Relaxed structures: amorphous Sn62Zn26In12 oxide

A learned potential made each cell by melting and quenching, and DFT then relaxed it at 0 K.

A cell of the glass, with its volume free (In4O62Sn23Zn10), relaxed in r2SCAN+rVV10:
99
Lattice="10.7901 0 0 0 10.7901 0 0 0 10.7901" pbc="T T T"
O 0.756 1.429 0.096
O 9.979 6.656 0.128
O 4.022 9.114 0.234
O 6.379 10.7 0.4
O 8.728 1.086 0.51
Zn 4.476 0.342 0.568
Zn 8.148 6.585 0.635
O 0.415 4.029 0.662
Zn 9.842 2.623 0.799
Sn 2.066 2.846 0.975
Sn 8.41 9.973 1.114
O 4.041 4.073 1.245
Sn 0.6 5.906 1.189
O 4.926 6.614 1.161
Zn 1.259 10.578 1.17
O 7.184 8.235 1.36
O 3.033 1.112 1.499
O 10.228 9.15 1.504
O 6.441 2.472 1.569
Sn 3.302 7.77 1.687
O 7.401 5.505 2.072
O 2.006 9.097 2.234
O 2.216 6.146 2.367
Sn 5.49 3.916 2.617
O 9.447 2.817 2.833
Sn 6.307 7.089 2.86
O 0.57 0.464 2.986
Zn 7.733 1.727 2.997
O 1.607 3.13 2.969
O 10.437 5.879 2.962
O 8.463 10.658 2.974
Zn 8.884 4.674 3.176
O 4.54 8.113 3.296
Zn 2.817 1.427 3.441
In 0.271 9.237 3.468
O 4.364 2.55 3.706
O 5.551 5.544 3.933
O 6.849 3.281 4.003
Sn 0.078 1.996 4.138
In 1.3 5.236 4.119
O 7.284 8.119 4.284
O 6.419 0.536 4.35
Sn 7.91 10.003 4.759
O 1.687 8.476 4.932
O 8.457 5.335 4.971
O 1.925 1.244 5.124
O 2.961 6.091 5.103
Sn 3.68 8.024 5.111
O 9.755 8.887 5.137
O 0.312 3.695 5.222
O 9.37 1.115 5.257
Sn 5.493 2.031 5.254
Zn 8.812 7.133 5.365
Sn 6.734 4.642 5.571
O 4.112 9.868 5.604
O 0.206 6.235 5.93
O 4.85 4.036 6.036
O 7.022 2.69 6.416
O 5.015 6.988 6.481
Sn 2.753 0.181 6.593
Sn 0.692 8.071 6.664
O 7.519 10.464 6.707
O 4.448 1.463 6.926
Sn 3.672 5.478 6.876
Sn 0.242 4.499 7.047
O 7.909 7.759 7.014
Sn 8.549 1.578 7.056
O 1.217 9.934 7.24
O 2.236 4.162 7.332
O 7.079 5.22 7.468
O 9.472 3.271 7.637
O 2.424 7.302 7.617
O 9.652 0.286 8.142
O 2.081 1.53 8.069
Sn 6.352 7.062 8.074
Sn 8.561 9.313 8.138
In 5.602 0.082 8.205
O 10.266 8.232 8.207
O 3.728 10.003 8.316
Sn 3.552 2.78 8.532
O 4.563 4.593 8.64
O 10.359 5.468 8.614
O 7.243 1.27 8.672
O 6.458 9.01 8.797
Sn 8.525 4.782 8.864
In 0.687 0.349 9.035
O 4.651 7.066 9.283
Sn 3.002 8.406 9.275
O 4.825 1.66 9.74
O 7.42 6.315 9.671
O 2.626 3.753 10.053
O 8.767 9.204 10.101
O 1.394 9.423 10.077
O 8.206 3.528 10.349
Zn 10.543 8.349 10.255
Sn 3.995 5.406 10.475
Sn 7.002 1.853 10.553
O 2.395 6.771 10.67
Zn 5.934 8.69 10.691

A cell of the glass, with its volume free (In4O62Sn23Zn10), relaxed in r2SCAN+rVV10:
99
Lattice="10.7755 0 0 0 10.7755 0 0 0 10.7755" pbc="T T T"
O 3.156 1.523 0.244
Zn 6.341 5.398 0.433
O 9.341 0.732 0.514
Sn 5.233 1.675 0.461
Sn 5.314 9.188 0.51
O 0.838 3.115 0.586
Zn 8.805 7.681 0.647
Zn 9.611 2.598 0.708
O 9.777 5.57 0.819
In 2.306 10.286 0.863
O 1.777 6.193 0.989
O 7.191 9.05 1.205
O 4.367 5.434 1.358
O 6.853 1.184 1.709
O 6.806 4.09 1.791
O 4.487 10.615 1.772
Sn 0.563 4.818 1.875
O 9.614 8.969 2.008
Sn 8.402 10.58 1.993
Zn 2.53 2.363 2.075
O 7.614 6.599 2.057
Sn 3.244 6.929 2.13
O 5.02 7.921 2.078
O 4.563 2.415 2.346
O 2.343 8.763 2.396
O 9.81 3.452 2.473
Sn 8.421 4.865 2.668
Zn 5.061 4.291 2.776
O 1.771 0.614 2.866
O 2.012 3.98 2.932
Sn 6.804 8.022 3.128
Sn 5.587 0.799 3.279
O 10.248 5.997 3.451
Zn 10.155 8.046 3.562
O 6.996 10.044 3.601
O 9.211 0.784 3.694
O 2.87 6.305 3.938
Sn 2.711 9.792 4.059
Sn 0.374 0.911 4.362
O 6.632 2.056 4.48
O 0.422 9.471 4.486
O 4.252 0.203 4.621
O 7.93 4.677 4.649
O 5.033 4.814 4.644
O 8.405 7.766 4.638
O 5.661 7.737 4.741
Zn 1.911 4.457 4.799
O 1.271 2.56 5.124
Sn 8.125 1.123 5.532
In 9.386 5.924 5.524
Sn 4.107 6.612 5.484
O 2.846 8.41 5.529
O 1.919 0.122 5.707
Sn 6.373 3.729 5.679
Zn 7.051 8.703 5.768
O 10.043 1.243 6.076
O 0.191 4.652 6.171
O 6.908 10.575 6.322
O 2.786 5.279 6.419
Sn 1.07 9.156 6.458
O 0.181 7.299 6.562
In 3.639 0.936 6.655
O 4.834 2.641 6.812
O 7.809 2.71 6.773
Sn 0.371 2.738 6.993
O 4.818 7.344 7.216
O 6.083 4.863 7.286
O 10.177 9.72 7.529
O 8.689 6.053 7.574
Sn 1.281 5.837 7.708
O 7.535 8.427 7.653
O 2.144 1.988 7.767
O 4.564 10.189 7.752
Sn 9.474 7.926 8.155
O 1.972 9.235 8.176
Sn 4.728 3.881 8.446
In 6.528 6.614 8.368
Sn 6.495 10.12 8.362
Sn 3.683 8.388 8.573
O 8.061 0.508 8.741
O 10.496 1.836 8.742
Zn 7.711 2.416 8.742
O 0.479 4.191 8.657
O 2.714 6.602 8.877
O 10.748 6.691 9.142
O 5.686 8.381 9.435
Sn 9.94 10.774 9.438
O 3.059 3.781 9.511
O 5.865 2.706 9.641
Sn 9.479 5.175 9.59
O 5.182 5.494 9.63
Sn 1.644 2.259 9.73
O 9.28 8.913 9.9
O 8.611 3.484 10.03
O 7.835 6.372 10.06
O 5.71 0.055 10.156
O 1.037 0.264 10.237
Zn 3.199 5.497 10.441
O 3.421 8.803 10.619

A cell of the glass, with its volume free (In6O64Sn23Zn9), relaxed in r2SCAN+rVV10:
102
Lattice="10.8413 0 0 0 10.8413 0 0 0 10.8413" pbc="T T T"
O 4.652 4.732 0.224
O 9.561 9.139 0.258
O 1.537 0.65 0.447
Sn 4.706 8.755 0.498
Sn 8.827 7.286 0.634
Sn 1.687 7.005 0.691
Zn 0.59 9.608 0.93
Zn 6.465 4.397 1.034
Zn 8.663 10.687 1.008
O 4.04 2.202 1.217
O 9.711 2.514 1.37
O 10.653 6.693 1.432
Zn 10.743 4.694 1.498
O 7.748 5.752 1.474
O 1.46 3.476 1.582
Sn 3.348 4.113 1.551
O 4.18 10.422 1.644
Sn 5.746 1.061 1.811
Sn 0.695 1.684 2.031
O 7.04 2.565 1.961
O 2.045 8.599 2.01
O 2.585 5.895 2.144
O 5.1 7.796 2.234
O 10.401 10.836 2.16
O 7.074 10.423 2.298
O 8.358 7.972 2.583
O 9.726 4.609 3.11
Sn 8.643 2.919 3.181
O 2.286 1.228 3.286
O 4.449 3.982 3.25
Sn 6.57 8.659 3.326
Zn 2.798 10.144 3.256
Sn 8.347 6.064 3.408
In 3.313 7.276 3.534
O 5.084 1.145 3.763
O 10.567 2.088 3.867
O 7.305 4.347 3.876
Zn 10.188 0.09 4.123
Sn 3.532 2.447 4.315
O 6.604 6.792 4.277
O 4.047 9.039 4.346
O 1.027 9.846 4.612
O 7.987 1.75 4.719
O 2.124 4.018 4.728
O 9.188 9.393 4.704
Sn 5.717 4.921 4.914
O 9.505 6.603 5.024
O 1.592 6.917 4.965
Sn 0.014 8.136 5.128
O 6.582 9.608 5.157
Sn 6.317 0.832 5.331
O 4.113 6.075 5.253
Sn 0.675 2.955 5.639
O 4.961 3.063 5.665
O 9.721 3.893 5.797
O 2.478 1.755 6.082
Sn 2.418 5.595 6.266
O 4.713 0.479 6.44
O 10.631 1.316 6.435
In 4.536 9.191 6.375
O 6.979 4.826 6.505
Sn 8.353 9.279 6.55
In 1.238 10.623 6.654
In 8.773 2.249 6.772
Sn 8.889 5.581 6.754
O 7.712 0.429 6.869
O 10.391 8.86 6.936
O 7.787 7.361 6.983
O 2.625 9.17 7.012
O 1.458 4.092 7.27
Sn 4.102 2.186 7.472
O 10.548 6.057 7.72
O 2.834 6.619 7.917
O 5.827 9.208 7.983
O 6.042 2.063 8.09
O 4.22 4.137 8.069
O 8.603 3.753 8.198
In 6.436 4.142 8.475
O 8.307 9.459 8.593
O 0.778 10.387 8.678
Zn 2.292 8.754 8.836
O 5.754 6.158 8.901
Sn 6.961 7.774 8.87
In 6.864 0.249 8.986
O 2.971 1.647 9.039
Sn 0.386 4.689 8.982
Zn 10.197 9.079 9.129
O 10.768 2.713 9.205
Zn 0.989 1.23 9.39
Sn 3.849 5.672 9.385
O 8.547 6.83 9.595
O 3.621 9.734 9.932
O 0.964 8.197 10.125
O 8.5 0.967 10.188
O 1.929 5.232 10.215
Sn 8.978 2.933 10.273
O 7.112 3.564 10.324
O 9.953 4.729 10.548
O 5.63 0.627 10.64
Sn 3.546 0.717 10.728
O 3.564 7.243 10.658
O 6.574 8.526 10.731

A cell of the glass, with its volume free (In4O64Sn24Zn10), relaxed in r2SCAN+rVV10:
102
Lattice="10.819 0 0 0 10.819 0 0 0 10.819" pbc="T T T"
O 1.677 0.291 0.076
O 7.436 3.592 0.245
Sn 1.184 2.228 0.264
Sn 7.828 10.601 0.433
O 6.919 7.492 0.511
Zn 5.115 8.16 0.53
Sn 7.013 5.506 0.629
Zn 10.591 5.54 0.629
In 4.404 0.546 0.669
O 9.171 8.986 0.722
O 10.779 3.688 0.984
O 2.83 5.49 1.123
O 2.066 8.771 1.185
O 5.912 9.801 1.306
In 8.971 2.707 1.353
O 2.658 2.787 1.403
O 8.772 5.987 1.589
Sn 4.191 4.062 1.698
O 5.18 2.278 2.036
O 0.401 6.75 2.038
Sn 1.327 10.382 1.991
O 0.489 1.422 2.057
Sn 2.425 7.126 2.158
O 8.13 0.799 2.296
O 5.874 5.02 2.26
O 4.44 7.644 2.337
Sn 9.485 7.746 2.413
O 3.233 0.133 2.483
O 10.603 9.516 3.094
In 1.509 2.943 3.229
O 8.133 3.282 3.234
Sn 5.887 8.836 3.218
O 8.041 9.113 3.198
Sn 6.571 1.873 3.385
O 3.284 4.131 3.544
O 5.688 0.065 3.804
Zn 5.862 5.627 4.018
O 10.786 4.21 4.078
O 2.045 6.968 4.126
O 6.71 7.268 4.124
Sn 9.016 10.605 4.121
O 10.438 1.356 4.314
Sn 3.714 0.028 4.48
O 9.82 7.195 4.455
O 1.81 10.205 4.709
O 4.469 8.88 4.802
O 2.501 1.89 4.866
Sn 9.396 2.967 4.851
O 7.849 1.318 4.973
Zn 0.559 8.724 4.97
O 5.557 2.707 5.099
Sn 0.506 5.902 5.157
Zn 3.463 7.179 5.436
Sn 3.703 3.71 5.49
O 4.768 5.431 5.517
Zn 8.11 7.518 5.457
Sn 0.909 0.792 5.921
O 1.93 4.667 5.884
O 7.682 9.465 5.935
O 10.159 10.157 5.855
O 8.173 3.714 6.155
O 4.484 0.296 6.314
Zn 5.752 9.616 6.319
O 1.018 7.473 6.37
Sn 6.796 2.274 6.697
O 10.733 2.419 6.686
O 7.415 6.283 6.724
O 10.349 5.433 7.05
Zn 5.588 6.578 7.132
O 3.636 6.889 7.314
O 3.345 3 7.361
O 2.006 0.33 7.519
O 8.265 1.136 7.583
Sn 8.799 9.927 7.56
In 1.267 3.878 7.71
Sn 8.378 4.969 7.841
O 5.649 8.493 7.826
O 9.432 8.059 8.018
Sn 3.771 1.11 8.112
O 6.624 3.807 8.135
O 5.75 1.456 8.168
Sn 0.486 7.012 8.28
O 10.366 10.764 8.502
Sn 3.762 8.455 8.56
Sn 9.788 1.849 8.723
O 1.739 8.467 8.857
O 9.456 3.751 8.969
O 1.668 5.445 8.985
O 0.948 2.368 9.158
Zn 1.272 10.263 9.217
O 7.787 9.637 9.405
O 3.886 10.297 9.392
O 7.693 5.989 9.475
Sn 5.939 2.819 9.8
Sn 8.516 7.786 9.93
O 3.965 2.064 9.991
Zn 3.301 5.591 9.968
O 10.297 6.775 10.024
O 4.121 7.292 10.083
O 5.011 4.526 10.599
O 9.28 1.252 10.658
O 6.396 1.09 10.751

A cell of the glass, with its volume free (In4O62Sn23Zn10), relaxed in r2SCAN+rVV10:
99
Lattice="10.8121 0 0 0 10.8121 0 0 0 10.8121" pbc="T T T"
O 0.993 7.504 0.538
Zn 6.612 1.72 0.583
O 3.344 5.732 0.687
Sn 3.037 1.511 0.778
O 8.048 0.374 1.013
Sn 10.134 0.774 1.098
O 4.54 3.329 1.083
O 4.682 8.732 1.083
O 0.436 4.538 1.234
Zn 9.875 7.534 1.162
Zn 6.392 7.965 1.218
O 6.62 5.879 1.382
O 1.164 1.61 1.597
O 8.164 8.294 1.85
Zn 3.539 7.131 1.989
O 9.58 2.577 2.067
O 6.674 2.625 2.232
O 3.752 0.858 2.529
Sn 5.627 4.32 2.595
Sn 7.972 10.087 2.685
O 10.024 10.369 2.713
Sn 0.552 3.24 2.795
O 9.757 6.557 2.836
O 2.715 8.642 2.821
Zn 4.283 9.858 2.793
Zn 7.856 6.382 3.111
O 2.426 3.583 3.299
O 4.408 5.851 3.282
O 6.182 9.354 3.315
In 8.162 2.8 3.648
O 7.246 4.667 3.809
Zn 3.353 1.889 4.031
O 7.762 0.649 4.12
O 1.843 6.424 4.235
O 10.375 4.405 4.305
Zn 0.05 0.022 4.395
O 0.464 1.954 4.422
O 4.745 3.432 4.363
Sn 10.663 6.416 4.535
Sn 3.095 4.923 4.615
Sn 2.32 8.508 4.733
O 0.218 8.454 4.787
O 7.271 7.14 4.87
O 4.179 9.261 5.047
Sn 5.963 8.557 5.208
O 1.829 10.468 5.216
O 8.789 2.444 5.65
O 3.388 1.946 5.953
Sn 10.682 3.17 5.953
Sn 8.042 0.587 6.108
O 9.909 10.49 6.104
O 1.592 4.26 6.211
O 4.133 5.248 6.3
Sn 5.019 3.29 6.369
Zn 7.006 5.963 6.358
O 10.047 6.742 6.442
O 7.126 9.635 6.432
O 2.136 7.934 6.635
O 6.143 1.524 6.729
O 6.721 4.183 6.81
Sn 2.279 0.556 6.896
Sn 10.739 8.657 6.865
O 5.612 7.618 7.114
O 9.665 4.206 7.403
O 0.8 1.894 7.485
In 3.663 6.891 7.695
O 8.48 1.161 8.006
O 7.935 6.577 8.076
O 0.936 10.123 8.111
In 7.925 3.199 8.172
In 1.962 3.607 8.206
O 3.632 0.116 8.251
O 4.214 3.006 8.263
Sn 7.182 8.561 8.267
O 9.118 9.247 8.271
Sn 9.881 5.992 8.446
Sn 5.318 1.178 8.582
O 0.406 7.574 8.615
Sn 10.037 0.279 8.795
O 2.863 5.386 8.983
O 5.982 10.07 8.993
O 3.175 8.21 9.34
O 0.405 4.734 9.386
O 5.659 5.31 9.35
O 6.551 2.355 9.57
O 8.398 4.262 9.889
Sn 1.308 8.917 9.928
O 6.64 7.841 10.064
O 10.126 1.796 10.153
O 2.546 2.996 10.249
Sn 4.24 4.285 10.168
Sn 7.326 5.929 10.228
Sn 4.328 9.635 10.152
O 9.259 6.606 10.379
O 10.5 10.034 10.545
O 4.772 0.804 10.685
Zn 9.966 3.685 10.806
Sn 1.528 5.652 10.782
O 2.491 10.371 10.795
